Relaxed structures from a DFT study of cyclo[CH(SiH2)CHCHCHCH] adsorbed on Si-terminated Mo3Si(110)

They can include metastable forms and reference structures, such as a clean host or a free molecule. Learned potentials proposed many of the starting structures, and made any amorphous part.

A slab (C5H7Mo48Si25), relaxed in rev-vdW-DF2 with the first 32 atoms held:
85
Lattice="11.9807 0 0 -3.9936 11.2955 0 0 0 25" pbc="T T F"
Si 5.99 0 6
Si 9.984 1.412 6
Si 1.997 2.824 6
Si 5.99 4.236 6
Si -1.997 5.648 6
Si 1.997 7.06 6
Si 5.99 8.472 6
Si -1.997 9.884 6
Mo 0.499 0.706 6.865
Mo 3.494 0.706 6.865
Mo -0.499 3.53 6.865
Mo 8.486 3.53 6.865
Mo 4.493 6.354 6.865
Mo 7.488 6.354 6.865
Mo 0.499 9.178 6.865
Mo 3.494 9.178 6.865
Mo 7.987 0.706 7.729
Mo 5.99 2.118 7.729
Mo 3.994 3.53 7.729
Mo 1.997 4.942 7.729
Mo 0 6.354 7.729
Mo -1.997 7.766 7.729
Mo 7.987 9.178 7.729
Mo 5.99 10.589 7.729
Mo 1.498 2.118 8.594
Mo 10.483 2.118 8.594
Mo 6.489 4.942 8.594
Mo 9.485 4.942 8.594
Mo 2.496 7.766 8.594
Mo 5.491 7.766 8.594
Mo -1.498 10.589 8.594
Mo 1.498 10.589 8.594
Si 3.998 1.408 9.415
Si 7.995 2.826 9.428
Si -0.014 4.226 9.439
Si 3.997 5.666 9.436
Si 7.977 7.057 9.424
Si 3.989 9.857 9.447
Si 7.984 11.293 9.445
Si -0.008 8.489 9.45
Mo 9.458 0.587 10.312
Mo 6.553 0.787 10.316
Mo 5.429 3.446 10.314
Mo 2.551 3.625 10.315
Mo 1.405 6.292 10.318
Mo -1.473 6.461 10.313
Mo -2.582 9.12 10.344
Mo 6.576 9.245 10.341
Mo 2.014 0.747 11.1
Mo 9.971 3.502 11.139
Mo 7.971 4.928 11.142
Mo 0.026 10.61 11.138
Mo -0.003 2.102 11.166
Mo 5.976 6.346 11.166
Mo 3.983 7.747 11.17
Mo 1.99 9.165 11.179
Mo 4.446 2.054 12.1
Mo 7.529 2.178 12.103
Mo 0.452 4.864 12.093
Mo 3.527 5.016 12.103
Mo 4.452 10.497 12.1
Mo 8.388 7.588 12.165
Mo -0.503 7.871 12.236
Mo 7.63 10.753 12.314
Si -1.936 5.629 12.635
Si -1.933 9.907 12.637
Si 6.046 0.06 12.688
Si 9.902 1.338 12.67
Si 2.041 2.875 12.687
Si 5.936 4.168 12.687
Si 1.913 6.994 12.714
Si 6.043 8.556 12.701
H 8.38 7.644 13.974
Si -1.96 7.759 14.347
C -2.714 10.563 14.421
H 2.008 0.088 14.528
C 7.845 11.004 14.555
H 11.674 0.778 14.725
H -1.915 6.667 15.386
C -2.523 9.359 15.358
C 7.22 10.068 15.496
H 6.167 10.123 15.776
C 8.114 9.169 15.971
H -1.709 9.551 16.08
H 7.884 8.349 16.654

A slab (C5H7Mo48Si25), relaxed in rev-vdW-DF2 with the first 32 atoms held:
85
Lattice="11.9807 0 0 -3.9936 11.2955 0 0 0 25" pbc="T T F"
Si 5.99 0 6
Si 9.984 1.412 6
Si 1.997 2.824 6
Si 5.99 4.236 6
Si -1.997 5.648 6
Si 1.997 7.06 6
Si 5.99 8.472 6
Si -1.997 9.884 6
Mo 0.499 0.706 6.865
Mo 3.494 0.706 6.865
Mo -0.499 3.53 6.865
Mo 8.486 3.53 6.865
Mo 4.493 6.354 6.865
Mo 7.488 6.354 6.865
Mo 0.499 9.178 6.865
Mo 3.494 9.178 6.865
Mo 7.987 0.706 7.729
Mo 5.99 2.118 7.729
Mo 3.994 3.53 7.729
Mo 1.997 4.942 7.729
Mo 0 6.354 7.729
Mo -1.997 7.766 7.729
Mo 7.987 9.178 7.729
Mo 5.99 10.589 7.729
Mo 1.498 2.118 8.594
Mo 10.483 2.118 8.594
Mo 6.489 4.942 8.594
Mo 9.485 4.942 8.594
Mo 2.496 7.766 8.594
Mo 5.491 7.766 8.594
Mo -1.498 10.589 8.594
Mo 1.498 10.589 8.594
Si 0.006 0.011 9.429
Si 3.996 1.407 9.425
Si 8.011 2.837 9.443
Si -0.018 4.225 9.441
Si 4.001 5.647 9.418
Si 7.973 7.06 9.448
Si 0.005 8.487 9.437
Si 3.995 9.888 9.445
Mo 9.447 0.604 10.337
Mo 6.593 0.776 10.31
Mo 5.436 3.445 10.316
Mo 2.555 3.618 10.315
Mo 1.428 6.269 10.314
Mo -1.472 6.457 10.322
Mo -2.579 9.1 10.312
Mo 6.525 9.266 10.341
Mo 2.008 0.731 11.137
Mo 5.983 6.329 11.149
Mo 3.965 7.738 11.106
Mo 0.027 10.615 11.133
Mo -0.001 2.133 11.17
Mo 9.99 3.536 11.174
Mo 7.993 4.952 11.178
Mo 2.013 9.187 11.161
Mo 4.447 2.061 12.103
Mo 7.568 2.192 12.097
Mo 0.445 4.894 12.11
Mo 3.537 5.005 12.104
Mo -0.438 7.85 12.085
Mo 7.631 10.71 12.122
Mo 8.397 7.709 12.274
Mo 4.383 10.407 12.3
Si 5.981 8.428 12.647
Si -1.956 9.848 12.623
Si 6.032 0.108 12.664
Si 9.936 1.307 12.714
Si 2.041 2.899 12.689
Si 5.952 4.162 12.689
Si -1.951 5.737 12.709
Si 1.962 7.004 12.685
H 8.421 7.884 14.128
Si 7.976 9.5 14.327
C 5.134 8.992 14.441
C 4.167 10.129 14.535
H 4.667 8.009 14.615
H 3.116 9.861 14.685
C 6.322 9.349 15.342
H -2.946 9.732 15.378
C 4.762 11.097 15.463
H 8.272 0.743 15.725
C 5.952 10.665 15.936
H 6.506 8.55 16.084
H 6.611 11.226 16.602

A slab (C5H7Mo48Si25), relaxed in rev-vdW-DF2 with the first 32 atoms held:
85
Lattice="11.9807 0 0 -3.9936 11.2955 0 0 0 25" pbc="T T F"
Si 5.99 0 6
Si 9.984 1.412 6
Si 1.997 2.824 6
Si 5.99 4.236 6
Si -1.997 5.648 6
Si 1.997 7.06 6
Si 5.99 8.472 6
Si -1.997 9.884 6
Mo 0.499 0.706 6.865
Mo 3.494 0.706 6.865
Mo -0.499 3.53 6.865
Mo 8.486 3.53 6.865
Mo 4.493 6.354 6.865
Mo 7.488 6.354 6.865
Mo 0.499 9.178 6.865
Mo 3.494 9.178 6.865
Mo 7.987 0.706 7.729
Mo 5.99 2.118 7.729
Mo 3.994 3.53 7.729
Mo 1.997 4.942 7.729
Mo 0 6.354 7.729
Mo -1.997 7.766 7.729
Mo 7.987 9.178 7.729
Mo 5.99 10.589 7.729
Mo 1.498 2.118 8.594
Mo 10.483 2.118 8.594
Mo 6.489 4.942 8.594
Mo 9.485 4.942 8.594
Mo 2.496 7.766 8.594
Mo 5.491 7.766 8.594
Mo -1.498 10.589 8.594
Mo 1.498 10.589 8.594
Si 0.001 0.007 9.427
Si 3.978 1.409 9.439
Si 7.988 2.84 9.438
Si 0.002 4.227 9.432
Si 3.988 5.644 9.434
Si 7.984 7.041 9.439
Si 0.01 8.477 9.437
Si 3.989 9.873 9.426
Mo 9.419 0.62 10.319
Mo 6.549 0.798 10.316
Mo 5.408 3.47 10.321
Mo 1.465 6.267 10.317
Mo -1.411 6.413 10.323
Mo -2.56 9.087 10.316
Mo 6.551 9.262 10.319
Mo 2.528 3.615 10.358
Mo 1.978 0.667 11.141
Mo -0.019 2.101 11.146
Mo 2.013 9.199 11.142
Mo 0 10.586 11.149
Mo 9.969 3.514 11.159
Mo 7.985 4.942 11.166
Mo 5.996 6.362 11.163
Mo 4.001 7.773 11.157
Mo 4.446 2.016 12.067
Mo 7.523 2.185 12.116
Mo 8.448 7.695 12.112
Mo -0.44 7.857 12.081
Mo 4.446 10.525 12.104
Mo 7.533 10.652 12.106
Mo 0.405 4.815 12.198
Mo 3.584 5.111 12.244
Si 6.037 0.064 12.69
Si 9.931 1.346 12.692
Si 2.042 2.748 12.701
Si 5.945 4.165 12.697
Si -1.953 5.715 12.698
Si 1.919 7.054 12.672
Si 6.04 8.536 12.689
Si -2.043 9.807 12.691
H 0.284 4.913 14.005
H 3.687 4.998 14.044
Si 1.977 4.63 14.129
C 1.915 4.676 16.047
H 2.052 6.96 16.096
C 1.435 6.074 16.233
H 0.761 2.742 16.385
C 0.753 3.83 16.406
H 2.913 4.401 16.415
C 0.105 6.027 16.548
C -0.312 4.647 16.659
H -0.547 6.889 16.683
H -1.325 4.32 16.886

A slab (C5H7Mo48Si25), relaxed in rev-vdW-DF2 with the first 32 atoms held:
85
Lattice="11.9807 0 0 -3.9936 11.2955 0 0 0 25" pbc="T T F"
Si 5.99 0 6
Si 9.984 1.412 6
Si 1.997 2.824 6
Si 5.99 4.236 6
Si -1.997 5.648 6
Si 1.997 7.06 6
Si 5.99 8.472 6
Si -1.997 9.884 6
Mo 0.499 0.706 6.865
Mo 3.494 0.706 6.865
Mo -0.499 3.53 6.865
Mo 8.486 3.53 6.865
Mo 4.493 6.354 6.865
Mo 7.488 6.354 6.865
Mo 0.499 9.178 6.865
Mo 3.494 9.178 6.865
Mo 7.987 0.706 7.729
Mo 5.99 2.118 7.729
Mo 3.994 3.53 7.729
Mo 1.997 4.942 7.729
Mo 0 6.354 7.729
Mo -1.997 7.766 7.729
Mo 7.987 9.178 7.729
Mo 5.99 10.589 7.729
Mo 1.498 2.118 8.594
Mo 10.483 2.118 8.594
Mo 6.489 4.942 8.594
Mo 9.485 4.942 8.594
Mo 2.496 7.766 8.594
Mo 5.491 7.766 8.594
Mo -1.498 10.589 8.594
Mo 1.498 10.589 8.594
Si 0.002 0.008 9.427
Si 3.978 1.409 9.439
Si 7.989 2.84 9.438
Si 0.001 4.226 9.434
Si 3.988 5.643 9.433
Si 7.984 7.041 9.439
Si 0.01 8.477 9.436
Si 3.989 9.874 9.425
Mo 9.419 0.62 10.319
Mo 6.549 0.798 10.316
Mo 5.408 3.47 10.32
Mo 1.464 6.266 10.314
Mo -1.411 6.413 10.323
Mo -2.56 9.087 10.316
Mo 6.551 9.262 10.319
Mo 2.527 3.615 10.36
Mo 1.978 0.667 11.142
Mo -0.019 2.101 11.148
Mo 2.013 9.199 11.142
Mo 0 10.586 11.149
Mo 9.97 3.515 11.161
Mo 7.986 4.942 11.166
Mo 5.997 6.362 11.162
Mo 4.002 7.773 11.156
Mo 4.445 2.016 12.067
Mo 7.523 2.185 12.116
Mo 8.448 7.695 12.112
Mo -0.439 7.858 12.081
Mo 4.446 10.525 12.104
Mo 7.533 10.652 12.107
Mo 0.409 4.821 12.204
Mo 3.585 5.113 12.24
Si 6.037 0.064 12.69
Si 9.931 1.345 12.692
Si 2.04 2.746 12.705
Si 5.945 4.164 12.696
Si -1.953 5.715 12.698
Si 1.921 7.055 12.666
Si 6.041 8.536 12.689
Si -2.043 9.807 12.69
H 0.3 4.928 14.015
H 3.694 4.999 14.039
Si 1.987 4.624 14.132
C 1.959 4.716 16.05
H 2.376 6.966 15.981
C 1.657 6.17 16.17
H 2.927 4.34 16.409
H 0.59 2.958 16.511
C 0.716 4.039 16.476
C 0.34 6.302 16.517
H -0.199 7.243 16.619
C -0.236 4.991 16.709
H -1.274 4.801 16.975
